Relaxed structures from a DFT study of HCl adsorbed on W(110), with half a layer of O in threefold hollows (2×1)

They can include metastable forms and reference structures, such as a clean host or a free molecule. Learned potentials proposed many of the starting structures, and made any amorphous part.

A slab (ClHO8W64), relaxed in r2SCAN+rVV10 with the first 32 atoms held:
74
Lattice="10.9511 0 0 -3.6504 10.3248 0 0 0 25" pbc="T T F"
W 0.913 1.291 5
W 3.65 1.291 5
W 6.388 1.291 5
W 9.126 1.291 5
W 0 3.872 5
W 2.738 3.872 5
W 5.476 3.872 5
W 8.213 3.872 5
W -0.913 6.453 5
W 1.825 6.453 5
W 4.563 6.453 5
W 7.301 6.453 5
W -1.825 9.034 5
W 0.913 9.034 5
W 3.65 9.034 5
W 6.388 9.034 5
W 0 0 7.235
W 2.738 0 7.235
W 5.476 0 7.235
W 8.213 0 7.235
W -0.913 2.581 7.235
W 1.825 2.581 7.235
W 4.563 2.581 7.235
W 7.301 2.581 7.235
W -1.825 5.162 7.235
W 0.913 5.162 7.235
W 3.65 5.162 7.235
W 6.388 5.162 7.235
W -2.738 7.744 7.235
W 0 7.744 7.235
W 2.738 7.744 7.235
W 5.476 7.744 7.235
W 0.904 1.301 9.499
W 3.632 1.301 9.46
W 6.378 1.301 9.5
W 9.107 1.303 9.462
W -0.009 3.88 9.499
W 2.722 3.885 9.464
W 5.464 3.884 9.503
W 8.195 3.882 9.46
W -0.921 6.462 9.498
W 1.808 6.464 9.46
W 4.553 6.462 9.504
W 7.283 6.464 9.46
W -1.835 9.044 9.499
W 0.895 9.046 9.459
W 3.642 9.045 9.498
W 6.371 9.048 9.458
W 5.377 0.084 11.665
W 10.852 0.082 11.663
W 1.839 2.553 11.711
W 7.314 2.557 11.719
W 4.465 2.659 11.663
W 9.936 2.662 11.664
W 0.919 5.137 11.71
W 6.406 5.137 11.714
W 3.538 5.235 11.676
W 9.021 5.246 11.662
W 0.018 7.719 11.716
W 5.494 7.724 11.712
W 2.642 7.829 11.656
W 8.118 7.828 11.661
W -0.896 10.299 11.716
W 4.577 10.301 11.718
O 1.334 0.906 12.853
O 6.809 0.907 12.859
O 0.427 3.488 12.853
O 5.893 3.489 12.861
O -0.49 6.068 12.854
O 5.026 6.085 12.876
O -1.403 8.65 12.856
O 4.075 8.647 12.858
H 4.057 5.664 14.487
Cl 2.944 5.094 14.841

A slab (ClHO8W64), relaxed in r2SCAN+rVV10 with the first 32 atoms held:
74
Lattice="10.9511 0 0 -3.6504 10.3248 0 0 0 25" pbc="T T F"
W 0.913 1.291 5
W 3.65 1.291 5
W 6.388 1.291 5
W 9.126 1.291 5
W 0 3.872 5
W 2.738 3.872 5
W 5.476 3.872 5
W 8.213 3.872 5
W -0.913 6.453 5
W 1.825 6.453 5
W 4.563 6.453 5
W 7.301 6.453 5
W -1.825 9.034 5
W 0.913 9.034 5
W 3.65 9.034 5
W 6.388 9.034 5
W 0 0 7.235
W 2.738 0 7.235
W 5.476 0 7.235
W 8.213 0 7.235
W -0.913 2.581 7.235
W 1.825 2.581 7.235
W 4.563 2.581 7.235
W 7.301 2.581 7.235
W -1.825 5.162 7.235
W 0.913 5.162 7.235
W 3.65 5.162 7.235
W 6.388 5.162 7.235
W -2.738 7.744 7.235
W 0 7.744 7.235
W 2.738 7.744 7.235
W 5.476 7.744 7.235
W 0.903 1.301 9.5
W 3.632 1.303 9.461
W 6.379 1.3 9.499
W 9.108 1.302 9.461
W -0.01 3.882 9.502
W 2.72 3.883 9.461
W 5.468 3.881 9.5
W 8.196 3.882 9.46
W -0.922 6.463 9.499
W 1.807 6.463 9.461
W 4.554 6.463 9.498
W 7.282 6.466 9.459
W -1.835 9.044 9.501
W 0.895 9.046 9.46
W 3.641 9.044 9.499
W 6.371 9.046 9.461
W 5.378 0.083 11.662
W 10.853 0.085 11.664
W 1.84 2.557 11.718
W 7.317 2.555 11.717
W 4.463 2.662 11.664
W 9.942 2.662 11.666
W 0.93 5.138 11.72
W 6.403 5.137 11.713
W 3.548 5.246 11.664
W 9.023 5.241 11.653
W 0.017 7.721 11.713
W 5.49 7.718 11.715
W 2.64 7.827 11.663
W 8.114 7.824 11.665
W -0.896 10.3 11.717
W 4.58 10.3 11.717
O 1.337 0.908 12.857
O 6.81 0.908 12.855
O 0.42 3.489 12.86
O 5.897 3.49 12.852
O -0.478 6.071 12.875
O 4.989 6.07 12.854
O -1.397 8.653 12.857
O 4.073 8.65 12.855
H -1.589 6.24 14.52
Cl 8.165 6.165 15.012

A slab (ClHO8W64), relaxed in r2SCAN+rVV10 with the first 32 atoms held:
74
Lattice="10.9511 0 0 -3.6504 10.3248 0 0 0 25" pbc="T T F"
W 0.913 1.291 5
W 3.65 1.291 5
W 6.388 1.291 5
W 9.126 1.291 5
W 0 3.872 5
W 2.738 3.872 5
W 5.476 3.872 5
W 8.213 3.872 5
W -0.913 6.453 5
W 1.825 6.453 5
W 4.563 6.453 5
W 7.301 6.453 5
W -1.825 9.034 5
W 0.913 9.034 5
W 3.65 9.034 5
W 6.388 9.034 5
W 0 0 7.235
W 2.738 0 7.235
W 5.476 0 7.235
W 8.213 0 7.235
W -0.913 2.581 7.235
W 1.825 2.581 7.235
W 4.563 2.581 7.235
W 7.301 2.581 7.235
W -1.825 5.162 7.235
W 0.913 5.162 7.235
W 3.65 5.162 7.235
W 6.388 5.162 7.235
W -2.738 7.744 7.235
W 0 7.744 7.235
W 2.738 7.744 7.235
W 5.476 7.744 7.235
W 9.11 1.303 9.449
W 8.198 3.879 9.446
W 0.903 1.297 9.493
W 3.637 1.302 9.463
W 6.377 1.301 9.5
W -0.013 3.875 9.482
W 2.718 3.886 9.477
W 5.459 3.882 9.506
W -0.917 6.461 9.49
W 1.812 6.463 9.48
W 4.548 6.465 9.517
W 7.282 6.466 9.452
W -1.836 9.046 9.497
W 0.9 9.043 9.461
W 3.644 9.047 9.502
W 6.369 9.051 9.455
W 9.949 2.685 11.643
W 9.024 5.25 11.647
W 5.377 0.065 11.669
W 10.855 0.101 11.656
W 1.808 2.563 11.712
W 7.318 2.551 11.704
W 4.47 2.656 11.693
W 6.417 5.136 11.697
W 0.883 5.163 11.729
W 3.575 5.22 11.721
W -0.025 7.75 11.7
W 5.483 7.712 11.706
W 2.611 7.83 11.704
W 8.101 7.833 11.656
W -0.897 10.314 11.719
W 4.577 10.293 11.707
O -0.552 6.107 12.845
O 1.331 0.891 12.865
O 6.805 0.9 12.85
O 0.42 3.472 12.881
H 3.293 3.465 12.867
O 5.955 3.478 12.864
O 5.101 6.077 12.877
O -1.432 8.667 12.852
O 4.111 8.678 12.867
Cl 2.343 6.091 13.696

A slab (ClHO8W64), relaxed in rev-vdW-DF2 with the first 32 atoms held:
74
Lattice="10.9873 0 0 -3.6624 10.3589 0 0 0 25.0825" pbc="T T F"
W 0.916 1.295 5.017
W 3.662 1.295 5.017
W 6.409 1.295 5.017
W 9.156 1.295 5.017
W 0 3.885 5.017
W 2.747 3.885 5.017
W 5.494 3.885 5.017
W 8.24 3.885 5.017
W -0.916 6.474 5.017
W 1.831 6.474 5.017
W 4.578 6.474 5.017
W 7.325 6.474 5.017
W -1.831 9.064 5.017
W 0.916 9.064 5.017
W 3.662 9.064 5.017
W 6.409 9.064 5.017
W 0 0 7.259
W 2.747 0 7.259
W 5.494 0 7.259
W 8.24 0 7.259
W -0.916 2.59 7.259
W 1.831 2.59 7.259
W 4.578 2.59 7.259
W 7.325 2.59 7.259
W -1.831 5.179 7.259
W 0.916 5.179 7.259
W 3.662 5.179 7.259
W 6.409 5.179 7.259
W -2.747 7.77 7.259
W 0 7.77 7.259
W 2.747 7.77 7.259
W 5.494 7.77 7.259
W 0.906 1.305 9.528
W 3.643 1.307 9.489
W 6.398 1.305 9.529
W 9.136 1.309 9.49
W -0.01 3.894 9.528
W 2.73 3.899 9.492
W 5.482 3.896 9.531
W 8.221 3.897 9.489
W -0.925 6.484 9.527
W 1.813 6.487 9.489
W 4.566 6.483 9.534
W 7.306 6.487 9.489
W -1.842 9.074 9.528
W 0.897 9.077 9.488
W 3.652 9.075 9.528
W 6.391 9.08 9.486
W 5.39 0.091 11.702
W 10.883 0.089 11.7
W 1.839 2.567 11.744
W 7.332 2.571 11.75
W 4.475 2.674 11.7
W 9.963 2.677 11.701
W 0.916 5.158 11.742
W 6.42 5.16 11.745
W 3.544 5.26 11.711
W 9.046 5.27 11.7
W 0.012 7.749 11.747
W 5.506 7.755 11.744
W 2.646 7.861 11.694
W 8.139 7.861 11.698
W -0.905 10.338 11.747
W 4.586 10.34 11.749
O 1.34 0.914 12.898
O 6.834 0.915 12.903
O 0.427 3.504 12.897
O 5.915 3.506 12.904
O -0.491 6.093 12.898
O 5.042 6.11 12.92
O -1.405 8.683 12.9
O 4.09 8.682 12.902
H 4.104 5.679 14.548
Cl 2.991 5.103 14.935

A slab (ClHO8W64), relaxed in vdW-DF2 with the first 32 atoms held:
74
Lattice="11.2424 0 0 -3.7475 10.5994 0 0 0 25.665" pbc="T T F"
W 0.937 1.325 5.133
W 3.747 1.325 5.133
W 6.558 1.325 5.133
W 9.369 1.325 5.133
W 0 3.975 5.133
W 2.811 3.975 5.133
W 5.622 3.975 5.133
W 8.431 3.975 5.133
W -0.937 6.625 5.133
W 1.873 6.625 5.133
W 4.684 6.625 5.133
W 7.495 6.625 5.133
W -1.874 9.274 5.133
W 0.937 9.274 5.133
W 3.747 9.274 5.133
W 6.558 9.274 5.133
W 0 0 7.428
W 2.811 0 7.428
W 5.622 0 7.428
W 8.431 0 7.428
W -0.937 2.65 7.428
W 1.873 2.65 7.428
W 4.684 2.65 7.428
W 7.495 2.65 7.428
W -1.874 5.299 7.428
W 0.937 5.299 7.428
W 3.747 5.299 7.428
W 6.558 5.299 7.428
W -2.811 7.95 7.428
W 0 7.95 7.428
W 2.811 7.95 7.428
W 5.622 7.95 7.428
W 3.728 1.337 9.711
W 9.349 1.338 9.712
W 2.792 3.988 9.712
W 8.413 3.987 9.711
W 1.854 6.638 9.709
W 7.476 6.638 9.711
W 0.918 9.288 9.711
W 6.539 9.288 9.71
W 0.929 1.335 9.754
W 6.549 1.335 9.754
W -0.007 3.984 9.754
W 5.613 3.985 9.755
W -0.944 6.634 9.753
W 4.676 6.634 9.755
W -1.882 9.284 9.753
W 3.74 9.285 9.754
W 5.506 0.092 11.975
W 11.126 0.089 11.974
W 1.904 2.618 12.027
W 7.524 2.62 12.028
W 4.571 2.738 11.976
W 10.188 2.739 11.975
W 0.964 5.269 12.025
W 6.59 5.269 12.026
W 3.626 5.389 11.967
W 9.251 5.39 11.974
W 0.03 7.919 12.027
W 5.652 7.922 12.026
W 2.697 8.04 11.972
W 8.318 8.04 11.974
W -0.907 10.568 12.026
W 4.713 10.569 12.028
O 1.375 0.924 13.178
O 6.997 0.924 13.181
O 0.44 3.574 13.176
O 6.057 3.575 13.182
O -0.498 6.223 13.177
O 5.142 6.227 13.194
O -1.435 8.873 13.179
O 4.187 8.871 13.182
H 4.271 5.794 15.108
Cl 3.23 5.284 15.689

A slab (ClHO8W64), relaxed in rev-vdW-DF2 with the first 32 atoms held:
74
Lattice="10.9873 0 0 -3.6624 10.3589 0 0 0 25.0825" pbc="T T F"
W 0.916 1.295 5.017
W 3.662 1.295 5.017
W 6.409 1.295 5.017
W 9.156 1.295 5.017
W 0 3.885 5.017
W 2.747 3.885 5.017
W 5.494 3.885 5.017
W 8.24 3.885 5.017
W -0.916 6.474 5.017
W 1.831 6.474 5.017
W 4.578 6.474 5.017
W 7.325 6.474 5.017
W -1.831 9.064 5.017
W 0.916 9.064 5.017
W 3.662 9.064 5.017
W 6.409 9.064 5.017
W 0 0 7.259
W 2.747 0 7.259
W 5.494 0 7.259
W 8.24 0 7.259
W -0.916 2.59 7.259
W 1.831 2.59 7.259
W 4.578 2.59 7.259
W 7.325 2.59 7.259
W -1.831 5.179 7.259
W 0.916 5.179 7.259
W 3.662 5.179 7.259
W 6.409 5.179 7.259
W -2.747 7.77 7.259
W 0 7.77 7.259
W 2.747 7.77 7.259
W 5.494 7.77 7.259
W 0.901 1.297 9.514
W 3.641 1.308 9.502
W 6.389 1.309 9.535
W 9.138 1.306 9.474
W -0.001 3.889 9.517
W 2.739 3.895 9.51
W 5.473 3.9 9.544
W 8.224 3.896 9.479
W -0.93 6.487 9.519
W 1.819 6.486 9.495
W 4.57 6.482 9.536
W 7.305 6.492 9.483
W -1.844 9.075 9.527
W 0.897 9.08 9.488
W 3.654 9.074 9.528
W 6.387 9.08 9.481
W 5.393 0.09 11.714
W 10.885 0.108 11.686
W 7.352 2.568 11.729
W 9.973 2.691 11.681
W 0.858 5.173 11.72
W 6.411 5.161 11.732
W 9.038 5.283 11.685
W 5.499 7.747 11.738
W -0.008 7.771 11.74
W 2.629 7.864 11.706
W 8.131 7.867 11.7
W 4.585 10.33 11.74
W 1.816 2.59 11.771
W 4.506 2.632 11.753
W 3.534 5.268 11.772
W -0.918 10.35 11.75
O 1.33 0.889 12.916
O 6.842 0.909 12.9
O 0.374 3.515 12.904
O 6.025 3.51 12.906
O -0.509 6.116 12.897
O 5.08 6.119 12.923
H 2.413 6.225 12.896
O -1.425 8.693 12.897
O 4.104 8.692 12.904
Cl 3.287 3.402 13.752

A slab (ClHO8W64), relaxed in vdW-DF2 with the first 32 atoms held:
74
Lattice="11.2424 0 0 -3.7475 10.5994 0 0 0 25.665" pbc="T T F"
W 0.937 1.325 5.133
W 3.747 1.325 5.133
W 6.558 1.325 5.133
W 9.369 1.325 5.133
W 0 3.975 5.133
W 2.811 3.975 5.133
W 5.622 3.975 5.133
W 8.431 3.975 5.133
W -0.937 6.625 5.133
W 1.873 6.625 5.133
W 4.684 6.625 5.133
W 7.495 6.625 5.133
W -1.874 9.274 5.133
W 0.937 9.274 5.133
W 3.747 9.274 5.133
W 6.558 9.274 5.133
W 0 0 7.428
W 2.811 0 7.428
W 5.622 0 7.428
W 8.431 0 7.428
W -0.937 2.65 7.428
W 1.873 2.65 7.428
W 4.684 2.65 7.428
W 7.495 2.65 7.428
W -1.874 5.299 7.428
W 0.937 5.299 7.428
W 3.747 5.299 7.428
W 6.558 5.299 7.428
W -2.811 7.95 7.428
W 0 7.95 7.428
W 2.811 7.95 7.428
W 5.622 7.95 7.428
W 0.925 1.326 9.741
W 3.726 1.339 9.727
W 9.351 1.338 9.693
W 0.005 3.979 9.743
W 2.807 3.98 9.734
W 8.416 3.985 9.699
W -0.948 6.639 9.74
W 1.863 6.637 9.716
W 7.476 6.643 9.701
W -1.882 9.284 9.75
W 0.921 9.29 9.711
W 6.536 9.289 9.701
W 6.537 1.344 9.762
W 5.602 3.988 9.771
W 4.676 6.633 9.769
W 3.742 9.288 9.754
W 5.51 0.086 11.988
W 11.128 0.107 11.956
W 7.539 2.619 12.007
W 4.595 2.697 12.044
W 10.193 2.739 11.955
W 0.895 5.267 11.982
W 6.588 5.272 12.006
W 3.616 5.413 12.049
W 9.238 5.401 11.951
W 0.015 7.934 12.016
W 5.654 7.927 12.019
W 2.68 8.037 11.993
W 8.316 8.043 11.97
W -0.919 10.573 12.027
W 4.708 10.563 12.015
W 1.886 2.639 12.051
O 1.357 0.886 13.187
O 6.996 0.92 13.178
O 0.382 3.579 13.172
O 6.171 3.59 13.185
O -0.504 6.234 13.166
O 5.229 6.25 13.198
H 2.697 6.51 13.247
O -1.453 8.874 13.173
O 4.221 8.899 13.186
Cl 3.373 3.369 14.176
